SrCaPI (P4/mmm)

SrCaPI was modelled from SrCaPBr (Pmm2; itself a randomly generated crystal) by replacing Br by I.

How was it computed?
The geometry is from PBEsol (VASP, 450 eV cutoff) under symmetry constraints. Single-point runs followed with rSCAN (Quantum ESPRESSO). Values from the machine-learned potential PET-MAD-S 1.6 follow a separate relaxation.

Computing times, on virtual CPUs of a shared server
Method | k-points | One run
PBEsol (VASP) | 6×8×8 | not given
rSCAN (Quantum ESPRESSO) | 6×8×8 | 3.4 min on 4 CPUs
PET-MAD-S 1.6 | n/a | under 1 s on 1 CPU
One run is the wall time to compute the 4-atom cell from scratch, at fixed geometry with those k-points, plus any analysis of its bands, orbitals and charges, which differs between methods.

A machine-learned potential finds that this structure, once disturbed, distorts and gains at least 13 meV per atom. The density of states is a broadened average over interpolated bands, and can be 20% or more from the value at the Fermi level itself. The formation energy's elemental references include the I2 molecule and orthorhombic P.

What does the calculation predict?
Property | PBEsol | PET-MAD-S 1.6 | rSCAN
Formation energy (eV/atom) | −1.255 | −1.432 | n/a
Volume per atom (Å³) | 29.99 | 31.23 | n/a
Bulk modulus (GPa) | 39 | 41 | n/a
Density of states at E_F (states/eV per atom) | 0.14 | n/a | 0.07
Shear modulus (GPa) | 24 | 28 | n/a
Highest phonon at Γ (cm⁻¹) | 207 | 211 | n/a

It has no band gap in PBEsol, and the states at the Fermi level are mainly P p and Ca d.

What is known of its stability?
At 0 K, PBEsol finds it unstable, with imaginary vibration at the zone centre (down to 28i cm⁻¹).

Where are the atoms?
data_SrCaPI
_symmetry_space_group_name_H-M 'P4/mmm'
_symmetry_Int_Tables_number 123
_cell_length_a 4.428
_cell_length_b 4.428
_cell_length_c 6.118
_cell_angle_alpha 90
_cell_angle_beta 90
_cell_angle_gamma 90
loop_
_atom_site_label
_atom_site_fract_x
_atom_site_fract_y
_atom_site_fract_z
P1 0.5 0.5 0
Ca1 0.5 0.5 0.5
I1 0 0 0.5
Sr1 0 0 0